Relaxed structures: Fm-3m TiN(100) on Pnnm CuSe2(101)

4 cells of TiN(100) on 1 of CuSe2(101), with [01-1] along [010]; the film is strained by +4.4% and +3.5% in the plane and −1.4% along its normal. The learned potential PET-MAD placed the film on the substrate, for up to three pairs of terminations. DFT then relaxed up to 6 Å on each side of the interface, with the rest of the substrate held and the rest of the film rigid, and the same atoms of each slab alone.

The interface (8 Cu, 24 N, 16 Se and 24 Ti atoms), relaxed in r2SCAN+rVV10:
72
Lattice="6.1953 0 0 0 6.2471 0 0 0 38.4" pbc="T T F"
Se 0.744 2.771 7.643
Se 2.354 5.896 7.647
Cu 0.123 0.475 8.415
Cu 2.972 3.603 8.42
Se 5.45 4.31 8.647
Se 3.843 1.189 8.651
Se 0.748 0.565 10.783
Se 2.347 3.689 10.785
Cu 3.143 1.328 11.187
Cu 6.147 4.447 11.181
Se 5.468 2.075 11.803
Se 3.826 5.199 11.803
Se 2.386 1.448 13.678
Se 0.71 4.572 13.677
Cu 0.046 2.213 14.31
Cu 3.05 5.336 14.31
Se 3.837 2.974 14.715
Se 5.456 6.097 14.716
Se 0.755 2.27 16.781
Se 2.344 5.393 16.782
Cu 3.172 3.032 17.094
Cu 6.123 6.155 17.094
Se 3.79 0.743 17.807
Se 5.506 3.867 17.807
N 1.543 2.027 20.34
N 1.561 5.151 20.34
Ti 0.029 0.47 20.42
Ti 3.112 0.461 20.369
N 4.666 2.025 20.402
Ti 3.074 3.596 20.42
Ti 6.186 3.581 20.368
N 4.633 5.149 20.403
N 0.009 0.46 22.388
N 3.099 0.464 22.4
Ti 1.547 2.027 22.42
Ti 4.65 2.022 22.423
N 0.004 3.587 22.4
N 3.095 3.584 22.388
Ti 1.554 5.148 22.421
Ti 4.651 5.143 22.423
Ti 0.005 0.46 24.486
Ti 3.097 0.466 24.492
N 1.552 2.024 24.516
N 4.65 2.024 24.519
Ti 0.007 3.587 24.492
Ti 3.1 3.585 24.486
N 1.552 5.147 24.516
N 4.649 5.149 24.519
N 0.006 0.463 26.572
N 3.103 0.463 26.572
Ti 1.551 2.025 26.593
Ti 4.648 2.025 26.593
N 0.006 3.587 26.572
N 3.103 3.587 26.572
Ti 1.551 5.149 26.593
Ti 4.648 5.149 26.593
Ti 0.004 0.462 28.652
Ti 3.102 0.462 28.652
N 1.555 2.025 28.672
N 4.652 2.025 28.672
Ti 0.004 3.586 28.652
Ti 3.102 3.586 28.652
N 1.555 5.148 28.672
N 4.652 5.148 28.672
Ti 1.555 2.023 30.617
Ti 4.652 2.023 30.617
Ti 1.555 5.147 30.617
Ti 4.652 5.147 30.617
N 0.009 0.464 30.765
N 3.106 0.464 30.765
N 0.009 3.587 30.765
N 3.106 3.587 30.765

The strained slab of Fm-3m TiN(100) alone (24 N and 24 Ti atoms), relaxed in r2SCAN+rVV10:
48
Lattice="6.1953 0 0 0 6.2471 0 0 0 24" pbc="T T F"
N 1.555 2.019 6.773
N 4.652 2.019 6.773
N 1.555 5.142 6.773
N 4.652 5.142 6.773
Ti 0.005 0.456 6.917
Ti 3.103 0.456 6.917
Ti 0.005 3.58 6.917
Ti 3.103 3.58 6.917
N 0.005 0.457 8.864
N 3.103 0.457 8.864
Ti 1.554 2.018 8.894
Ti 4.652 2.018 8.894
N 0.005 3.58 8.864
N 3.103 3.58 8.864
Ti 1.554 5.142 8.894
Ti 4.652 5.142 8.894
Ti 0.005 0.457 10.944
Ti 3.103 0.457 10.944
Ti 0.005 3.58 10.944
Ti 3.103 3.58 10.944
N 1.554 2.019 10.979
N 4.652 2.019 10.979
N 1.554 5.142 10.979
N 4.652 5.142 10.979
N 0.007 0.457 13.03
N 3.105 0.457 13.03
Ti 1.552 2.019 13.05
Ti 4.65 2.019 13.05
N 0.007 3.581 13.03
N 3.105 3.581 13.03
Ti 1.552 5.143 13.05
Ti 4.65 5.143 13.05
Ti 0.006 0.456 15.11
Ti 3.104 0.456 15.11
N 1.556 2.018 15.129
N 4.654 2.018 15.129
Ti 0.006 3.579 15.11
Ti 3.104 3.579 15.11
N 1.556 5.142 15.129
N 4.654 5.142 15.129
Ti 1.556 2.017 17.074
Ti 4.654 2.017 17.074
Ti 1.556 5.141 17.074
Ti 4.654 5.141 17.074
N 0.01 0.458 17.222
N 3.108 0.458 17.222
N 0.01 3.581 17.222
N 3.108 3.581 17.222
